Relaxed structures: P42/mnm RuO2(101) on P-3m1 La2O3(0001)

4 cells of RuO2(101) on 7 of La2O3(0001), with [12-1] along [5-4-10]; the film is strained by +0.6% and −4.7% in the plane and +1.6% along its normal. The learned potential PET-MAD placed the film on the substrate, for up to three pairs of terminations. DFT then relaxed up to 6 Å on each side of the interface, with the rest of the substrate held and the rest of the film rigid, and the same atoms of each slab alone.

The strained slab of P42/mnm RuO2(101) alone (80 O and 40 Ru atoms), relaxed in r2SCAN+rVV10:
120
Lattice="-1.9621 10.1951 0 -7.8482 -6.7967 0 0 0 25.6" pbc="T T F"
O -8.216 -4.38 6.929
O -5.907 -3.082 6.922
O -4.292 -0.982 6.929
O -8.85 0.317 6.922
O -1.982 0.317 6.922
O -7.235 2.417 6.929
O -4.925 3.715 6.922
O -3.311 5.815 6.929
Ru -7.578 -2.815 7.662
Ru -4.266 -2.677 7.66
Ru -3.654 0.583 7.662
Ru -7.209 0.721 7.66
Ru -0.342 0.721 7.66
Ru -6.597 3.981 7.662
Ru -3.285 4.12 7.66
Ru -2.673 7.38 7.662
O -6.954 -1.042 8.427
O -5.363 1.088 8.421
O -3.03 2.356 8.427
O -8.306 4.486 8.421
O -1.439 4.487 8.421
O -5.972 5.755 8.427
O -4.382 7.884 8.421
O -2.048 9.153 8.427
O -6.935 -3.23 9.433
O -4.583 -1.981 9.434
O -3.011 0.169 9.433
O -7.526 1.418 9.434
O -0.659 1.418 9.434
O -5.954 3.567 9.433
O -3.602 4.816 9.434
O -2.03 6.965 9.433
Ru -6.76 -4.975 10.205
Ru -6.286 -1.56 10.207
Ru -2.836 -1.576 10.205
Ru -9.229 1.839 10.207
Ru -5.779 1.822 10.205
Ru -2.362 1.839 10.207
Ru -5.305 5.237 10.207
Ru -1.855 5.221 10.205
O -7.965 -1.153 11.013
O -5.617 0.101 11.011
O -4.041 2.246 11.013
O -8.56 3.499 11.011
O -1.693 3.499 11.011
O -6.984 5.644 11.013
O -4.636 6.898 11.011
O -3.06 9.042 11.013
O -7.198 -4.232 12.007
O -5.611 -2.097 12.004
O -3.274 -0.834 12.007
O -8.554 1.301 12.004
O -1.687 1.301 12.004
O -6.217 2.565 12.007
O -4.63 4.7 12.004
O -2.293 5.963 12.007
Ru -5.452 -3.826 12.801
Ru -8.395 -0.428 12.801
Ru -4.961 -0.428 12.799
Ru -1.528 -0.428 12.801
Ru -7.905 2.971 12.799
Ru -4.471 2.971 12.801
Ru -1.037 2.971 12.799
Ru -3.981 6.369 12.799
O -8.267 -2.162 13.605
O -6.656 -0.031 13.604
O -4.343 1.237 13.605
O -9.6 3.367 13.604
O -2.732 3.367 13.604
O -7.286 4.635 13.605
O -5.675 6.765 13.604
O -3.362 8.034 13.605
O -8.231 -4.356 14.583
O -5.887 -3.1 14.584
O -4.307 -0.958 14.583
O -8.83 0.298 14.584
O -1.963 0.299 14.584
O -7.25 2.44 14.583
O -4.906 3.697 14.584
O -3.326 5.839 14.583
Ru -7.571 -2.702 15.393
Ru -4.156 -2.679 15.396
Ru -7.099 0.719 15.396
Ru -3.647 0.696 15.393
Ru -0.232 0.719 15.396
Ru -6.59 4.094 15.393
Ru -3.175 4.117 15.396
Ru -2.666 7.493 15.393
O -6.911 -1.028 16.165
O -5.346 1.132 16.167
O -2.986 2.37 16.165
O -8.289 4.531 16.167
O -1.422 4.531 16.167
O -5.93 5.769 16.165
O -4.365 7.929 16.167
O -2.005 9.167 16.165
O -6.915 -3.235 17.176
O -4.588 -1.957 17.18
O -2.991 0.163 17.176
O -7.531 1.442 17.18
O -0.664 1.442 17.18
O -5.934 3.561 17.176
O -3.607 4.84 17.18
O -2.01 6.96 17.176
Ru -6.674 -5.006 17.945
Ru -2.75 -1.608 17.945
Ru -6.308 -1.467 17.943
Ru -5.693 1.79 17.945
Ru -9.251 1.932 17.943
Ru -2.384 1.932 17.943
Ru -1.769 5.189 17.945
Ru -5.327 5.33 17.943
O -7.978 -1.201 18.696
O -5.672 0.101 18.69
O -4.054 2.198 18.696
O -8.616 3.499 18.69
O -1.748 3.5 18.69
O -6.997 5.596 18.696
O -4.691 6.898 18.69
O -3.073 8.995 18.696
